Relaxed structures from a DFT study of HfCp(NMe2)3 adsorbed on TiN(111), with a full layer of O in the places of the next N, and H on one O in three

They can include metastable forms and reference structures, such as a clean host or a free molecule. Learned potentials proposed many of the starting structures, and made any amorphous part.

A slab (C11H30HfN66O42Ti84), relaxed in vdW-DF2 with the first 84 atoms held:
234
Lattice="14.0279 0 0 -7.014 12.1485 0 0 0 34.8432" pbc="T T F"
O 4.676 0 5.124
O 1.669 0.579 5.124
O 12.692 1.157 5.124
O 9.686 1.736 5.124
O 6.68 2.314 5.124
O 3.674 2.892 5.124
O 0.668 3.471 5.124
O -2.338 4.049 5.124
O 8.684 4.628 5.124
O 5.678 5.206 5.124
O 2.672 5.785 5.124
O -0.334 6.364 5.124
O -3.34 6.942 5.124
O 7.682 7.52 5.124
O 4.676 8.099 5.124
O 1.67 8.677 5.124
O -1.336 9.256 5.124
O -4.342 9.835 5.124
O 6.68 10.413 5.124
O 3.674 10.992 5.124
O 0.668 11.57 5.124
Ti 9.352 0 6.098
Ti 6.346 0.579 6.098
Ti 3.34 1.157 6.098
Ti 0.334 1.736 6.098
Ti 11.356 2.314 6.098
Ti 8.35 2.892 6.098
Ti 5.344 3.471 6.098
Ti 2.338 4.049 6.098
Ti -0.668 4.628 6.098
Ti 10.354 5.206 6.098
Ti 7.348 5.785 6.098
Ti 4.342 6.364 6.098
Ti 1.336 6.942 6.098
Ti -1.67 7.52 6.098
Ti -4.676 8.099 6.098
Ti 6.346 8.677 6.098
Ti 3.34 9.256 6.098
Ti 0.334 9.835 6.098
Ti -2.672 10.413 6.098
Ti -5.678 10.992 6.098
Ti 5.344 11.57 6.098
N 0 0 7.348
N 11.022 0.579 7.348
N 8.016 1.157 7.348
N 5.01 1.736 7.348
N 2.005 2.314 7.348
N -1.002 2.892 7.348
N 10.02 3.471 7.348
N 7.014 4.049 7.348
N 4.008 4.628 7.348
N 1.002 5.206 7.348
N -2.004 5.785 7.348
N 9.018 6.364 7.348
N 6.013 6.942 7.348
N 3.006 7.52 7.348
N 0 8.099 7.348
N -3.006 8.677 7.348
N 8.016 9.256 7.348
N 5.01 9.835 7.348
N 2.005 10.413 7.348
N -1.002 10.992 7.348
N -4.008 11.57 7.348
Ti 4.676 0 8.597
Ti 1.669 0.579 8.597
Ti 12.692 1.157 8.597
Ti 9.686 1.736 8.597
Ti 6.68 2.314 8.597
Ti 3.674 2.892 8.597
Ti 0.668 3.471 8.597
Ti -2.338 4.049 8.597
Ti 8.684 4.628 8.597
Ti 5.678 5.206 8.597
Ti 2.672 5.785 8.597
Ti -0.334 6.364 8.597
Ti -3.34 6.942 8.597
Ti 7.682 7.52 8.597
Ti 4.676 8.099 8.597
Ti 1.67 8.677 8.597
Ti -1.336 9.256 8.597
Ti -4.342 9.835 8.597
Ti 6.68 10.413 8.597
Ti 3.674 10.992 8.597
Ti 0.668 11.57 8.597
N 8.351 2.888 9.85
N 5.341 3.473 9.85
N 10.353 5.207 9.849
N 7.355 5.786 9.85
N 4.343 6.359 9.85
N -1.663 7.521 9.85
N 9.353 8.095 9.85
N 6.345 8.681 9.849
N 3.347 9.256 9.85
N -2.674 10.416 9.85
N 5.346 11.565 9.85
N 9.351 0.002 9.85
N 6.353 0.579 9.851
N 3.342 1.152 9.851
N 0.333 1.738 9.851
N 11.364 2.314 9.851
N 2.345 4.05 9.851
N -0.665 4.623 9.85
N 1.334 6.945 9.851
N 0.336 9.829 9.85
N -5.671 10.993 9.851
Ti 0.005 0 11.097
Ti 11.029 0.578 11.095
Ti 8.021 1.156 11.127
Ti 5.016 1.734 11.096
Ti 2.008 2.313 11.097
Ti -0.996 2.894 11.127
Ti 10.025 3.467 11.095
Ti 7.016 4.048 11.094
Ti 4.013 4.628 11.129
Ti 1.009 5.205 11.097
Ti -2 5.783 11.094
Ti 9.026 6.36 11.123
Ti 6.018 6.943 11.095
Ti 3.008 7.52 11.095
Ti 0.002 8.097 11.126
Ti -3 8.676 11.094
Ti 8.02 9.254 11.097
Ti 5.015 9.834 11.128
Ti 2.009 10.409 11.095
Ti -0.998 10.99 11.094
Ti -4.003 11.569 11.129
N 1.681 0.57 12.366
N 12.697 1.162 12.367
N 9.68 1.731 12.363
N 6.691 2.306 12.366
N 3.679 2.902 12.367
N 0.662 3.465 12.367
N -2.325 4.039 12.364
N 8.69 4.636 12.361
N 5.671 5.2 12.361
N 2.682 5.776 12.364
N -0.328 6.372 12.366
N -3.346 6.936 12.361
N 7.69 7.515 12.362
N 4.683 8.108 12.362
N 1.667 8.673 12.365
N -1.324 9.247 12.364
N -4.336 9.844 12.364
N 6.675 10.407 12.364
N 3.685 10.983 12.361
N 0.672 11.579 12.363
N -2.344 12.143 12.365
Ti 6.258 0.546 13.582
Ti 3.36 1.248 13.58
Ti 0.406 1.669 13.581
Ti 11.27 2.277 13.581
Ti 8.37 2.985 13.58
Ti 5.418 3.41 13.584
Ti 2.251 4.018 13.588
Ti -0.647 4.719 13.58
Ti 10.43 5.142 13.574
Ti 7.261 5.757 13.569
Ti 4.362 6.447 13.567
Ti 1.414 6.884 13.579
Ti -1.76 7.488 13.58
Ti -4.661 8.187 13.569
Ti 6.406 8.629 13.598
Ti 3.277 9.229 13.589
Ti 0.357 9.924 13.577
Ti -2.598 10.348 13.579
Ti -5.764 10.96 13.583
Ti 5.363 11.635 13.587
Ti 2.412 12.088 13.571
O 11.024 0.574 14.605
O 5.017 1.733 14.607
O 2.008 2.31 14.607
O 10.027 3.468 14.605
O 7.02 4.054 14.609
O 1.009 5.207 14.608
O -2 5.783 14.607
O 6.019 6.94 14.602
O 3.014 7.519 14.612
O -3.004 8.673 14.608
O 8.024 9.253 14.608
O 2.008 10.412 14.597
O -0.995 10.987 14.606
O -7.006 12.144 14.61
O 8.021 1.154 14.72
O -0.998 2.889 14.723
O 4.015 4.628 14.727
O 9.021 6.353 14.701
O 0.004 8.097 14.721
O 5.018 9.828 14.731
O -4 11.569 14.721
H 8.021 1.155 15.691
H -0.994 2.894 15.693
H 4.024 4.636 15.699
H 9.033 6.364 15.671
H -0.003 8.093 15.691
H 5.022 9.836 15.746
H -3.993 11.574 15.692
H 3.901 7.03 16.764
H 2.947 10.807 16.826
H 6.337 5.914 16.873
H -4.491 7.916 16.906
H 4.812 12.138 16.867
H -5.049 10.292 17.118
H 2.935 9.146 17.408
H 6.395 11.565 17.374
C 3.341 10.14 17.598
N 4.831 10.118 17.567
C 5.331 11.526 17.612
C 5.745 6.206 17.726
H 8.511 6.691 17.712
C 4.449 6.79 17.664
C 8.992 7.664 17.826
N 8.003 8.703 18.149
C -5.358 10.023 18.139
H -6.019 10.805 18.516
H -4.282 7.571 18.623
H 2.957 10.493 18.568
H 5.173 11.981 18.601
Hf 5.988 8.657 18.655
H -4.461 10.013 18.775
C 4.018 7.041 19.001
C 6.115 6.099 19.099
H 3.074 7.476 19.294
H 7.041 5.694 19.479
C 5.046 6.61 19.888
N 6.13 9.65 20.478
H 4.075 10.191 20.474
H 8.158 9.221 20.902
H 5.018 6.659 20.966
C 4.93 10.169 21.154
C 7.271 9.607 21.404
H 5.09 11.194 21.517
H 7.502 10.61 21.792
H 4.653 9.552 22.024
H 7.065 8.962 22.274

A slab (C11H30HfN66O42Ti84), relaxed in rev-vdW-DF2 with the first 84 atoms held:
234
Lattice="13.7076 0 0 -6.8538 11.8711 0 0 0 34.0476" pbc="T T F"
O 4.569 0 5.007
O 1.631 0.566 5.007
O 12.402 1.131 5.007
O 9.465 1.696 5.007
O 6.527 2.261 5.007
O 3.59 2.826 5.007
O 0.653 3.392 5.007
O -2.284 3.956 5.007
O 8.486 4.522 5.007
O 5.549 5.087 5.007
O 2.611 5.653 5.007
O -0.327 6.219 5.007
O -3.264 6.784 5.007
O 7.506 7.348 5.007
O 4.569 7.914 5.007
O 1.632 8.479 5.007
O -1.306 9.045 5.007
O -4.243 9.61 5.007
O 6.527 10.175 5.007
O 3.59 10.741 5.007
O 0.653 11.306 5.007
Ti 9.139 0 5.958
Ti 6.201 0.566 5.958
Ti 3.264 1.131 5.958
Ti 0.327 1.696 5.958
Ti 11.097 2.261 5.958
Ti 8.159 2.826 5.958
Ti 5.222 3.392 5.958
Ti 2.284 3.956 5.958
Ti -0.653 4.522 5.958
Ti 10.117 5.087 5.958
Ti 7.18 5.653 5.958
Ti 4.243 6.219 5.958
Ti 1.306 6.784 5.958
Ti -1.632 7.348 5.958
Ti -4.569 7.914 5.958
Ti 6.201 8.479 5.958
Ti 3.264 9.045 5.958
Ti 0.327 9.61 5.958
Ti -2.611 10.175 5.958
Ti -5.549 10.741 5.958
Ti 5.222 11.306 5.958
N 0 0 7.18
N 10.77 0.566 7.18
N 7.833 1.131 7.18
N 4.896 1.696 7.18
N 1.959 2.261 7.18
N -0.979 2.826 7.18
N 9.791 3.392 7.18
N 6.854 3.956 7.18
N 3.917 4.522 7.18
N 0.979 5.087 7.18
N -1.959 5.653 7.18
N 8.812 6.219 7.18
N 5.875 6.784 7.18
N 2.937 7.348 7.18
N 0 7.914 7.18
N -2.937 8.479 7.18
N 7.833 9.045 7.18
N 4.896 9.61 7.18
N 1.959 10.175 7.18
N -0.979 10.741 7.18
N -3.917 11.306 7.18
Ti 4.569 0 8.401
Ti 1.631 0.566 8.401
Ti 12.402 1.131 8.401
Ti 9.465 1.696 8.401
Ti 6.527 2.261 8.401
Ti 3.59 2.826 8.401
Ti 0.653 3.392 8.401
Ti -2.284 3.956 8.401
Ti 8.486 4.522 8.401
Ti 5.549 5.087 8.401
Ti 2.611 5.653 8.401
Ti -0.327 6.219 8.401
Ti -3.264 6.784 8.401
Ti 7.506 7.348 8.401
Ti 4.569 7.914 8.401
Ti 1.632 8.479 8.401
Ti -1.306 9.045 8.401
Ti -4.243 9.61 8.401
Ti 6.527 10.175 8.401
Ti 3.59 10.741 8.401
Ti 0.653 11.306 8.401
N 9.137 0.001 9.624
N 6.207 0.566 9.626
N 3.266 1.126 9.627
N 0.327 1.7 9.627
N 11.105 2.264 9.626
N 8.16 2.823 9.625
N 5.22 3.393 9.627
N 2.292 3.956 9.628
N -0.649 4.522 9.625
N 10.119 5.085 9.624
N 7.187 5.653 9.629
N 4.245 6.214 9.628
N 1.302 6.784 9.626
N -1.629 7.349 9.626
N -4.567 7.909 9.628
N 6.204 8.479 9.623
N 3.269 9.043 9.622
N 0.325 9.605 9.625
N -2.612 10.177 9.628
N -5.542 10.741 9.63
N 5.226 11.303 9.621
Ti 0.006 0.008 10.846
Ti 10.778 0.57 10.838
Ti 5.884 6.779 10.849
Ti 2.932 7.345 10.846
Ti 7.843 9.036 10.846
Ti 1.956 10.168 10.84
Ti 7.838 1.127 10.869
Ti 4.901 1.692 10.854
Ti 1.964 2.257 10.855
Ti -0.971 2.832 10.861
Ti 9.794 3.391 10.852
Ti 6.857 3.955 10.855
Ti 3.923 4.523 10.872
Ti 0.987 5.084 10.851
Ti -1.957 5.65 10.852
Ti 8.826 6.209 10.859
Ti 0 7.913 10.865
Ti -2.934 8.479 10.853
Ti 4.902 9.608 10.86
Ti -0.975 10.739 10.854
Ti -3.914 11.303 10.874
N 1.646 0.555 12.086
N 12.407 1.125 12.082
N 9.459 1.694 12.071
N 6.542 2.25 12.084
N 3.597 2.837 12.088
N 0.642 3.383 12.084
N -2.271 3.946 12.081
N 8.49 4.536 12.086
N 5.54 5.082 12.085
N 2.624 5.642 12.083
N -0.318 6.228 12.081
N -3.279 6.778 12.082
N 7.504 7.351 12.09
N 4.582 7.917 12.069
N 1.634 8.478 12.083
N -1.289 9.034 12.085
N -4.236 9.622 12.087
N 6.524 10.166 12.072
N 3.602 10.735 12.055
N 0.656 11.311 12.076
N -2.292 11.865 12.089
Ti 11.031 2.222 13.247
Ti 2.347 11.825 13.228
Ti 6.135 0.538 13.266
Ti 3.284 1.21 13.273
Ti 0.386 1.636 13.264
Ti 8.18 2.9 13.265
Ti 5.29 3.337 13.265
Ti 2.206 3.93 13.269
Ti -0.634 4.601 13.266
Ti 10.182 5.03 13.265
Ti 7.103 5.633 13.264
Ti 4.259 6.298 13.264
Ti 1.376 6.736 13.259
Ti -1.712 7.318 13.258
Ti -4.56 7.994 13.263
Ti 6.2 8.482 13.337
Ti 3.263 9.031 13.268
Ti 0.356 9.683 13.259
Ti -2.54 10.117 13.27
Ti -5.627 10.714 13.264
Ti 5.223 11.309 13.3
O 10.767 0.551 14.303
O 4.91 1.692 14.313
O 1.96 2.256 14.303
O 9.8 3.378 14.312
O 6.861 3.958 14.302
O 0.986 5.091 14.302
O -1.952 5.648 14.303
O 5.88 6.787 14.307
O 2.942 7.357 14.311
O -2.933 8.474 14.302
O 7.833 9.039 14.303
O 4.889 9.616 14.284
O 1.985 10.184 14.323
O -0.961 10.735 14.313
O 6.844 11.868 14.308
O 7.86 1.115 14.395
O -0.975 2.824 14.408
O 3.921 4.52 14.408
O 8.817 6.216 14.407
O -0.002 7.903 14.404
O -3.913 11.301 14.41
H 7.962 1.047 15.373
H -0.956 2.844 15.38
H 3.914 4.516 15.38
H 8.818 6.237 15.378
H -0.066 7.834 15.37
H -3.938 11.293 15.382
H 2.894 10.204 15.894
H 10.346 2.539 16.244
H 12.068 0.474 16.312
H 6.55 2.469 16.362
H -0.676 11.826 16.399
H 2.168 8.062 16.547
H 4.403 8.451 16.575
H 0.954 9.346 16.801
H 5.105 10.056 16.842
H 8.112 3.082 16.934
N 2.973 9.993 16.92
C 10.717 2.046 17.146
C 1.922 8.958 17.141
C 11.615 0.947 17.183
C 7.282 2.409 17.184
C 4.31 9.377 17.163
C 6.628 0.091 17.397
N 7.76 1.037 17.372
H 0.097 10.963 17.746
Hf 9.419 0.081 18.05
H 5.845 0.437 18.098
H 6.787 2.772 18.106
H 1.866 8.706 18.209
H 4.413 9.141 18.233
C 11.8 0.578 18.545
C 10.341 2.347 18.484
H 9.652 3.129 18.794
H 5.583 11.642 18.903
C 11.016 1.444 19.352
N 1.975 11.168 19.84
H 6.933 0.219 20.014
H 3.862 10.24 20.119
H 10.94 1.419 20.437
C 0.774 11.477 20.6
C 2.925 10.437 20.663
H 0.244 10.555 20.908
H 2.514 9.456 20.971
H 7.876 0.165 21.525
H 3.183 10.993 21.587

A slab (C11H30HfN66O42Ti84), relaxed in vdW-DF2 with the first 84 atoms held:
234
Lattice="14.0279 0 0 -7.014 12.1485 0 0 0 34.8432" pbc="T T F"
O 4.676 0 5.124
O 1.669 0.579 5.124
O 12.692 1.157 5.124
O 9.686 1.736 5.124
O 6.68 2.314 5.124
O 3.674 2.892 5.124
O 0.668 3.471 5.124
O -2.338 4.049 5.124
O 8.684 4.628 5.124
O 5.678 5.206 5.124
O 2.672 5.785 5.124
O -0.334 6.364 5.124
O -3.34 6.942 5.124
O 7.682 7.52 5.124
O 4.676 8.099 5.124
O 1.67 8.677 5.124
O -1.336 9.256 5.124
O -4.342 9.835 5.124
O 6.68 10.413 5.124
O 3.674 10.992 5.124
O 0.668 11.57 5.124
Ti 9.352 0 6.098
Ti 6.346 0.579 6.098
Ti 3.34 1.157 6.098
Ti 0.334 1.736 6.098
Ti 11.356 2.314 6.098
Ti 8.35 2.892 6.098
Ti 5.344 3.471 6.098
Ti 2.338 4.049 6.098
Ti -0.668 4.628 6.098
Ti 10.354 5.206 6.098
Ti 7.348 5.785 6.098
Ti 4.342 6.364 6.098
Ti 1.336 6.942 6.098
Ti -1.67 7.52 6.098
Ti -4.676 8.099 6.098
Ti 6.346 8.677 6.098
Ti 3.34 9.256 6.098
Ti 0.334 9.835 6.098
Ti -2.672 10.413 6.098
Ti -5.678 10.992 6.098
Ti 5.344 11.57 6.098
N 0 0 7.348
N 11.022 0.579 7.348
N 8.016 1.157 7.348
N 5.01 1.736 7.348
N 2.005 2.314 7.348
N -1.002 2.892 7.348
N 10.02 3.471 7.348
N 7.014 4.049 7.348
N 4.008 4.628 7.348
N 1.002 5.206 7.348
N -2.004 5.785 7.348
N 9.018 6.364 7.348
N 6.013 6.942 7.348
N 3.006 7.52 7.348
N 0 8.099 7.348
N -3.006 8.677 7.348
N 8.016 9.256 7.348
N 5.01 9.835 7.348
N 2.005 10.413 7.348
N -1.002 10.992 7.348
N -4.008 11.57 7.348
Ti 4.676 0 8.597
Ti 1.669 0.579 8.597
Ti 12.692 1.157 8.597
Ti 9.686 1.736 8.597
Ti 6.68 2.314 8.597
Ti 3.674 2.892 8.597
Ti 0.668 3.471 8.597
Ti -2.338 4.049 8.597
Ti 8.684 4.628 8.597
Ti 5.678 5.206 8.597
Ti 2.672 5.785 8.597
Ti -0.334 6.364 8.597
Ti -3.34 6.942 8.597
Ti 7.682 7.52 8.597
Ti 4.676 8.099 8.597
Ti 1.67 8.677 8.597
Ti -1.336 9.256 8.597
Ti -4.342 9.835 8.597
Ti 6.68 10.413 8.597
Ti 3.674 10.992 8.597
Ti 0.668 11.57 8.597
N 9.351 0.002 9.848
N 8.351 2.889 9.849
N -0.664 4.628 9.849
N 10.356 5.204 9.848
N 6.348 8.678 9.847
N 3.346 9.254 9.845
N 0.333 9.828 9.849
N 5.348 11.567 9.845
N 6.352 0.579 9.85
N 3.342 1.151 9.852
N 0.334 1.74 9.851
N 11.365 2.316 9.851
N 5.342 3.473 9.851
N 2.346 4.049 9.853
N 7.355 5.786 9.854
N 4.344 6.359 9.853
N 1.332 6.944 9.85
N -1.668 7.521 9.85
N 9.353 8.092 9.853
N -2.674 10.415 9.852
N -5.673 10.992 9.855
Ti 0.003 0.012 11.094
Ti 11.033 0.584 11.084
Ti 8.023 1.153 11.13
Ti 5.015 1.733 11.098
Ti 2.01 2.308 11.102
Ti -0.993 2.904 11.12
Ti 10.023 3.468 11.099
Ti 7.017 4.047 11.102
Ti 4.016 4.631 11.134
Ti 1.011 5.204 11.098
Ti -2.002 5.782 11.098
Ti 9.038 6.349 11.117
Ti 6.025 6.939 11.097
Ti 2.998 7.516 11.091
Ti -0.004 8.098 11.125
Ti -3.005 8.678 11.1
Ti 8.025 9.244 11.094
Ti 5.017 9.834 11.124
Ti 2 10.403 11.083
Ti -0.998 10.99 11.099
Ti -4.007 11.567 11.137
N 4.688 8.099 12.35
N 3.684 10.989 12.335
N 1.682 0.571 12.37
N 12.695 1.15 12.366
N 9.682 1.734 12.354
N 6.694 2.305 12.367
N 3.681 2.901 12.371
N 0.659 3.463 12.367
N -2.325 4.039 12.364
N 8.688 4.641 12.369
N 5.672 5.202 12.369
N 2.683 5.776 12.366
N -0.326 6.373 12.364
N -3.353 6.938 12.366
N 7.679 7.524 12.372
N 1.673 8.677 12.365
N -1.321 9.247 12.368
N -4.336 9.844 12.37
N 6.679 10.405 12.355
N 0.672 11.573 12.356
N -2.345 12.143 12.371
Ti 2.41 12.092 13.534
Ti 6.263 0.548 13.573
Ti 3.362 1.251 13.587
Ti 0.402 1.664 13.579
Ti 11.28 2.266 13.557
Ti 8.372 2.985 13.579
Ti 5.423 3.408 13.58
Ti 2.246 4.019 13.582
Ti -0.647 4.722 13.577
Ti 10.429 5.139 13.577
Ti 7.257 5.766 13.577
Ti 4.359 6.457 13.574
Ti 1.418 6.888 13.573
Ti -1.763 7.487 13.572
Ti -4.67 8.193 13.576
Ti 3.331 9.242 13.582
Ti 0.373 9.924 13.573
Ti -2.59 10.345 13.584
Ti -5.768 10.962 13.572
Ti 5.348 11.578 13.625
Ti 6.341 8.683 13.668
O 14.014 -0.001 14.623
O 11.021 0.56 14.622
O 5.024 1.731 14.625
O 2.005 2.309 14.615
O 10.028 3.457 14.619
O 7.022 4.05 14.617
O 1.009 5.211 14.613
O -1.998 5.78 14.615
O 6.019 6.951 14.62
O 3.01 7.531 14.62
O -3.005 8.673 14.613
O 8.01 9.248 14.617
O 5.002 9.84 14.596
O 2.031 10.422 14.631
O -0.984 10.988 14.622
O 8.041 1.14 14.704
O -0.996 2.895 14.722
O 4.013 4.626 14.723
O 9.024 6.361 14.722
O 0 8.092 14.722
O -4.005 11.565 14.725
H 8.114 1.063 15.673
H -0.975 2.928 15.691
H 4.008 4.625 15.692
H 9.026 6.377 15.691
H -0.052 8.036 15.688
H -4.024 11.558 15.694
H 3.165 10.577 16.307
H 12.292 0.776 16.741
H 10.448 2.723 16.677
H 6.584 2.291 16.806
H -0.681 11.941 16.821
H 2.541 8.372 16.882
H 4.786 8.921 17.016
H 1.253 9.549 17.18
H 5.352 10.574 17.249
N 3.222 10.356 17.314
H 8.068 3.003 17.441
C 2.239 9.219 17.501
C 11.819 1.222 17.603
C 7.284 2.277 17.646
C 10.841 2.255 17.569
C 4.622 9.841 17.578
N 7.859 0.918 17.842
C -0.25 12.046 17.821
H 0.124 11.062 18.122
H 5.969 0.176 18.525
Hf 9.653 0.151 18.503
H 6.737 2.587 18.547
H 2.215 8.938 18.554
H 4.732 9.645 18.646
C 10.457 2.538 18.913
C 12.05 0.878 18.971
H 9.734 3.276 19.225
H 12.752 0.138 19.326
C 11.21 1.692 19.782
N 2.159 11.382 20.296
H 0.125 11.97 20.468
H 4.161 10.723 20.613
H 11.155 1.677 20.86
C 0.885 11.439 21.037
C 3.199 10.747 21.128
H 0.51 10.43 21.256
H 2.928 9.71 21.369
H 1.016 11.958 21.997
H 3.338 11.285 22.078

A slab (H7N63O42Ti84), relaxed in rev-vdW-DF2 with the first 84 atoms held:
196
Lattice="13.7076 0 0 -6.8538 11.8711 0 0 0 34.0476" pbc="T T F"
O 4.569 0 5.007
O 1.631 0.566 5.007
O 12.402 1.131 5.007
O 9.465 1.696 5.007
O 6.527 2.261 5.007
O 3.59 2.826 5.007
O 0.653 3.392 5.007
O -2.284 3.956 5.007
O 8.486 4.522 5.007
O 5.549 5.087 5.007
O 2.611 5.653 5.007
O -0.327 6.219 5.007
O -3.264 6.784 5.007
O 7.506 7.348 5.007
O 4.569 7.914 5.007
O 1.632 8.479 5.007
O -1.306 9.045 5.007
O -4.243 9.61 5.007
O 6.527 10.175 5.007
O 3.59 10.741 5.007
O 0.653 11.306 5.007
Ti 9.139 0 5.958
Ti 6.201 0.566 5.958
Ti 3.264 1.131 5.958
Ti 0.327 1.696 5.958
Ti 11.097 2.261 5.958
Ti 8.159 2.826 5.958
Ti 5.222 3.392 5.958
Ti 2.284 3.956 5.958
Ti -0.653 4.522 5.958
Ti 10.117 5.087 5.958
Ti 7.18 5.653 5.958
Ti 4.243 6.219 5.958
Ti 1.306 6.784 5.958
Ti -1.632 7.348 5.958
Ti -4.569 7.914 5.958
Ti 6.201 8.479 5.958
Ti 3.264 9.045 5.958
Ti 0.327 9.61 5.958
Ti -2.611 10.175 5.958
Ti -5.549 10.741 5.958
Ti 5.222 11.306 5.958
N 0 0 7.18
N 10.77 0.566 7.18
N 7.833 1.131 7.18
N 4.896 1.696 7.18
N 1.959 2.261 7.18
N -0.979 2.826 7.18
N 9.791 3.392 7.18
N 6.854 3.956 7.18
N 3.917 4.522 7.18
N 0.979 5.087 7.18
N -1.959 5.653 7.18
N 8.812 6.219 7.18
N 5.875 6.784 7.18
N 2.937 7.348 7.18
N 0 7.914 7.18
N -2.937 8.479 7.18
N 7.833 9.045 7.18
N 4.896 9.61 7.18
N 1.959 10.175 7.18
N -0.979 10.741 7.18
N -3.917 11.306 7.18
Ti 4.569 0 8.401
Ti 1.631 0.566 8.401
Ti 12.402 1.131 8.401
Ti 9.465 1.696 8.401
Ti 6.527 2.261 8.401
Ti 3.59 2.826 8.401
Ti 0.653 3.392 8.401
Ti -2.284 3.956 8.401
Ti 8.486 4.522 8.401
Ti 5.549 5.087 8.401
Ti 2.611 5.653 8.401
Ti -0.327 6.219 8.401
Ti -3.264 6.784 8.401
Ti 7.506 7.348 8.401
Ti 4.569 7.914 8.401
Ti 1.632 8.479 8.401
Ti -1.306 9.045 8.401
Ti -4.243 9.61 8.401
Ti 6.527 10.175 8.401
Ti 3.59 10.741 8.401
Ti 0.653 11.306 8.401
N 9.137 0.002 9.626
N 6.208 0.565 9.626
N 3.266 1.126 9.626
N 0.325 1.697 9.626
N 11.104 2.261 9.626
N 8.161 2.822 9.626
N 5.221 3.393 9.626
N 2.291 3.957 9.626
N -0.651 4.518 9.626
N 10.117 5.089 9.626
N 7.187 5.653 9.626
N 4.245 6.214 9.625
N 1.304 6.785 9.626
N -1.625 7.349 9.626
N -4.567 7.91 9.625
N 6.2 8.481 9.626
N 3.271 9.045 9.626
N 0.328 9.606 9.625
N -2.612 10.177 9.626
N -5.541 10.741 9.626
N 5.224 11.302 9.626
Ti 10.774 0.563 10.848
Ti 4.901 1.693 10.848
Ti 1.963 2.259 10.848
Ti 9.797 3.389 10.849
Ti 6.858 3.955 10.848
Ti 0.984 5.084 10.848
Ti -1.954 5.651 10.848
Ti 5.88 6.781 10.848
Ti 2.942 7.347 10.848
Ti -2.932 8.476 10.848
Ti 7.837 9.043 10.848
Ti 1.964 10.172 10.848
Ti -0.975 10.739 10.848
Ti -6.848 11.868 10.848
Ti 7.838 1.129 10.867
Ti -0.974 2.825 10.866
Ti 3.922 4.521 10.867
Ti 8.817 6.217 10.867
Ti 0.005 7.913 10.866
Ti 4.901 9.609 10.867
Ti -3.911 11.305 10.866
N 1.645 0.555 12.082
N 12.408 1.141 12.082
N 9.457 1.69 12.082
N 6.541 2.251 12.082
N 3.596 2.836 12.082
N 0.645 3.386 12.081
N -2.271 3.946 12.082
N 8.492 4.532 12.082
N 5.541 5.082 12.082
N 2.624 5.642 12.082
N -0.32 6.228 12.082
N -3.272 6.778 12.081
N 7.52 7.338 12.082
N 4.575 7.924 12.082
N 1.624 8.473 12.081
N -1.292 9.034 12.082
N -4.237 9.62 12.082
N 6.52 10.169 12.081
N 3.603 10.73 12.082
N 0.659 11.316 12.082
N -2.292 11.865 12.082
Ti 6.126 0.537 13.268
Ti 3.283 1.208 13.267
Ti 0.392 1.642 13.265
Ti 11.022 2.232 13.269
Ti 8.179 2.903 13.267
Ti 5.287 3.337 13.265
Ti 2.21 3.929 13.268
Ti -0.634 4.599 13.267
Ti 10.183 5.034 13.264
Ti 7.106 5.624 13.269
Ti 4.262 6.295 13.267
Ti 1.371 6.729 13.265
Ti -1.706 7.32 13.268
Ti -4.55 7.991 13.267
Ti 6.266 8.425 13.264
Ti 3.189 9.016 13.267
Ti 0.346 9.687 13.267
Ti -2.546 10.121 13.264
Ti -5.623 10.712 13.268
Ti 5.241 11.383 13.266
Ti 2.35 11.817 13.265
O 10.777 0.561 14.295
O 4.903 1.693 14.295
O 1.965 2.258 14.295
O 9.799 3.389 14.295
O 6.86 3.953 14.295
O 0.986 5.085 14.294
O -1.952 5.649 14.295
O 5.882 6.781 14.295
O 2.944 7.345 14.295
O -2.93 8.476 14.295
O 7.839 9.041 14.294
O 1.966 10.172 14.295
O -0.973 10.737 14.295
O -6.847 11.868 14.294
O 7.838 1.127 14.405
O -0.974 2.823 14.406
O 3.922 4.519 14.405
O 8.817 6.215 14.406
O 0.005 7.911 14.405
O 4.901 9.606 14.405
O -3.911 11.302 14.406
H 7.839 1.125 15.378
H -0.973 2.821 15.378
H 3.922 4.515 15.378
H 8.819 6.211 15.378
H 0.006 7.907 15.378
H 4.902 9.603 15.377
H -3.91 11.299 15.378
